Relaxed surfaces of Sc4ZrO (C2/c)

Miller indices refer to the conventional cell with roughly a = 14.3 Å, b = 5.7 Å, c = 6.1 Å, beta = 104.8°. A slab's termination, or an adsorbate's site, needn't be the most stable one. Unless it was free, the lattice is the bulk crystal's, which may come from another functional.

A (100) slab (8 O, 32 Sc and 8 Zr atoms, net moment 0.3 μB), relaxed in r2SCAN with the first 20 atoms held:
48
Lattice="6.0833 0 0 0 11.3249 0 0 0 29.5164" pbc="T T F"
Sc 3.5 2.305 13.01
Sc 0.459 3.358 13.01
Sc 3.5 7.967 13.01
Sc 0.459 9.02 13.01
Sc 1.421 0.361 14.429
Sc 4.463 5.301 14.429
Sc 1.421 6.024 14.429
Sc 4.463 10.963 14.429
O 3.294 1.416 15.087
O 0.252 4.247 15.087
O 3.294 7.078 15.087
O 0.252 9.909 15.087
Sc 5.167 2.47 15.746
Sc 2.125 3.193 15.746
Sc 5.167 8.132 15.746
Sc 2.125 8.855 15.746
Sc 3.088 0.526 17.164
Sc 0.046 5.136 17.164
Sc 3.088 6.189 17.164
Sc 0.046 10.799 17.164
Sc 0.166 8.138 7.698
Sc 3.208 8.849 7.698
O 2.05 7.062 8.136
O 5.092 9.926 8.136
Sc 3.995 6.179 8.837
Sc 0.954 10.808 8.837
Sc 4.076 0.329 8.903
Sc 1.034 5.334 8.903
Sc 1.801 2.328 10.28
Sc 4.843 3.334 10.28
Sc 1.889 7.987 10.276
Sc 4.93 9.001 10.276
Zr 5.724 0.537 11.616
Zr 2.683 5.125 11.616
Zr 5.74 6.164 11.568
Zr 2.699 10.823 11.568
Zr 0.813 2.22 18.549
Zr 3.854 3.443 18.549
Zr 0.864 7.93 18.507
Zr 3.906 9.057 18.507
Sc 4.641 6.287 19.774
Sc 1.599 10.701 19.774
Sc 4.67 0.56 20.02
Sc 1.629 5.102 20.02
Sc 2.309 2.39 21.303
Sc 5.351 3.272 21.303
O 4.143 1.722 21.643
O 1.101 3.941 21.643
